Relaxed surfaces of Fe4AlGe (P3m1)

Miller indices refer to the conventional cell with roughly a = 4.1 Å, c = 5.0 Å. A slab's termination, or an adsorbate's site, needn't be the most stable one. Unless it was free, the lattice is the bulk crystal's, which may come from another functional.

A (11-20) slab (5 Al, 20 Fe and 5 Ge atoms, net moment 39.4 μB), relaxed in RPBE:
30
Lattice="5.0117 0 0 0 7.0719 0 0 0 22.3059" pbc="T T F"
Ge 3.739 4.863 6.712
Al 1.415 2.144 6.767
Fe 1.222 4.633 7.048
Fe 3.932 2.41 7.097
Fe 0.077 7.037 7.136
Fe 2.577 7.024 7.197
Fe 2.523 3.555 8.888
Fe 0.821 1.204 9.068
Fe 0.039 3.56 9.051
Fe 4.048 5.893 9.057
Ge 3.361 1.196 9.212
Al 1.503 5.902 9.177
Fe 2.471 0.005 11.153
Fe 4.995 0.023 11.153
Al 1.566 2.395 11.153
Fe 4.115 2.438 11.153
Fe 0.744 4.719 11.153
Ge 3.293 4.733 11.153
Ge 3.361 1.196 13.094
Al 1.503 5.902 13.129
Fe 0.821 1.204 13.238
Fe 4.048 5.893 13.249
Fe 0.039 3.56 13.255
Fe 2.523 3.555 13.418
Fe 2.577 7.024 15.109
Fe 3.932 2.41 15.209
Fe 0.077 7.037 15.169
Fe 1.222 4.633 15.258
Al 1.415 2.144 15.539
Ge 3.739 4.863 15.594

A (11-20) slab with O added as an adsorbate (10 Al, 40 Fe, 10 Ge and 1 O atoms, net moment 79.3 μB), relaxed in RPBE with the first 36 atoms held:
61
Lattice="5.0117 7.0719 0 -5.0117 7.0719 0 0 0 22.3059" pbc="T T F"
Al 1.415 2.144 5.517
Ge -1.273 4.863 5.462
Al 1.415 9.216 5.517
Ge -1.273 11.934 5.462
Fe -1.079 2.41 5.847
Fe 1.222 4.633 5.798
Fe -1.079 9.482 5.847
Fe 1.222 11.704 5.798
Fe -4.935 7.037 5.886
Fe -2.435 7.024 5.947
Fe 0.077 7.037 5.886
Fe 2.577 7.024 5.947
Fe -2.488 3.555 7.638
Fe -2.488 10.627 7.638
Fe 0.821 1.204 7.818
Fe 0.039 3.56 7.801
Fe -0.964 5.893 7.807
Fe 4.048 5.893 7.807
Fe 0.821 8.276 7.818
Fe 0.039 10.632 7.801
Al -3.509 5.902 7.927
Al 1.503 5.902 7.927
Ge -1.651 8.268 7.962
Ge 3.361 8.268 7.962
Fe -0.017 0.023 9.903
Fe -0.897 2.438 9.903
Al 1.566 2.395 9.903
Ge -1.719 4.733 9.903
Fe 0.744 4.719 9.903
Ge 3.293 4.733 9.903
Fe -2.541 7.077 9.903
Fe -0.017 7.095 9.903
Fe 2.471 7.077 9.903
Fe -0.897 9.51 9.903
Al 1.566 9.467 9.903
Fe 0.744 11.791 9.903
Al 1.51 5.908 11.849
Ge 3.376 8.258 11.834
Al -3.479 5.913 11.909
Ge -1.653 8.26 11.887
Fe 0.846 1.223 12.014
Fe 0.01 3.569 11.982
Fe -0.941 5.896 11.977
Fe 4.062 5.883 11.979
Fe 0.826 8.281 11.976
Fe 0.011 10.62 12
Fe -2.514 3.548 12.148
Fe 2.485 3.544 12.192
Fe 2.545 7.028 13.831
Fe -1.089 2.382 13.944
Fe 0.075 7.019 13.892
Fe 0.021 14.101 13.888
Fe 1.124 4.693 13.953
Fe -0.981 9.506 14.038
Fe 1.106 11.67 13.992
Fe -2.479 6.999 14.06
Al 1.334 2.254 14.325
Ge -1.358 4.809 14.271
Al 1.455 9.204 14.295
Ge -1.363 11.948 14.323
O -2.278 8.56 15.169

A (11-20) slab (10 Al, 40 Fe and 10 Ge atoms, net moment 78.9 μB), relaxed in RPBE with the first 36 atoms held:
60
Lattice="5.0117 7.0719 0 -5.0117 7.0719 0 0 0 22.3059" pbc="T T F"
Al 1.415 2.144 5.517
Ge -1.273 4.863 5.462
Al 1.415 9.216 5.517
Ge -1.273 11.934 5.462
Fe -1.079 2.41 5.847
Fe 1.222 4.633 5.798
Fe -1.079 9.482 5.847
Fe 1.222 11.704 5.798
Fe -4.935 7.037 5.886
Fe -2.435 7.024 5.947
Fe 0.077 7.037 5.886
Fe 2.577 7.024 5.947
Fe -2.488 3.555 7.638
Fe -2.488 10.627 7.638
Fe 0.821 1.204 7.818
Fe 0.039 3.56 7.801
Fe -0.964 5.893 7.807
Fe 4.048 5.893 7.807
Fe 0.821 8.276 7.818
Fe 0.039 10.632 7.801
Al -3.509 5.902 7.927
Al 1.503 5.902 7.927
Ge -1.651 8.268 7.962
Ge 3.361 8.268 7.962
Fe -0.017 0.023 9.903
Fe -0.897 2.438 9.903
Al 1.566 2.395 9.903
Ge -1.719 4.733 9.903
Fe 0.744 4.719 9.903
Ge 3.293 4.733 9.903
Fe -2.541 7.077 9.903
Fe -0.017 7.095 9.903
Fe 2.471 7.077 9.903
Fe -0.897 9.51 9.903
Al 1.566 9.467 9.903
Fe 0.744 11.791 9.903
Ge -1.647 8.268 11.843
Ge 3.365 8.269 11.843
Al -3.509 5.902 11.878
Al 1.502 5.902 11.878
Fe 0.822 1.204 11.988
Fe 0.037 3.562 12.004
Fe -0.963 5.89 11.996
Fe 4.047 5.894 11.993
Fe 0.823 8.278 11.988
Fe 0.035 10.635 12.005
Fe -2.492 3.555 12.169
Fe 2.52 3.555 12.168
Fe -4.945 7.039 13.916
Fe -2.444 7.029 13.853
Fe 0.067 7.04 13.914
Fe 2.569 7.031 13.853
Fe -1.091 2.421 13.959
Fe 1.208 4.637 14.006
Fe -1.09 9.481 13.959
Fe 1.216 11.708 14.008
Al 1.404 2.148 14.286
Ge -1.285 4.871 14.345
Al 1.404 9.219 14.291
Ge -1.285 11.934 14.331
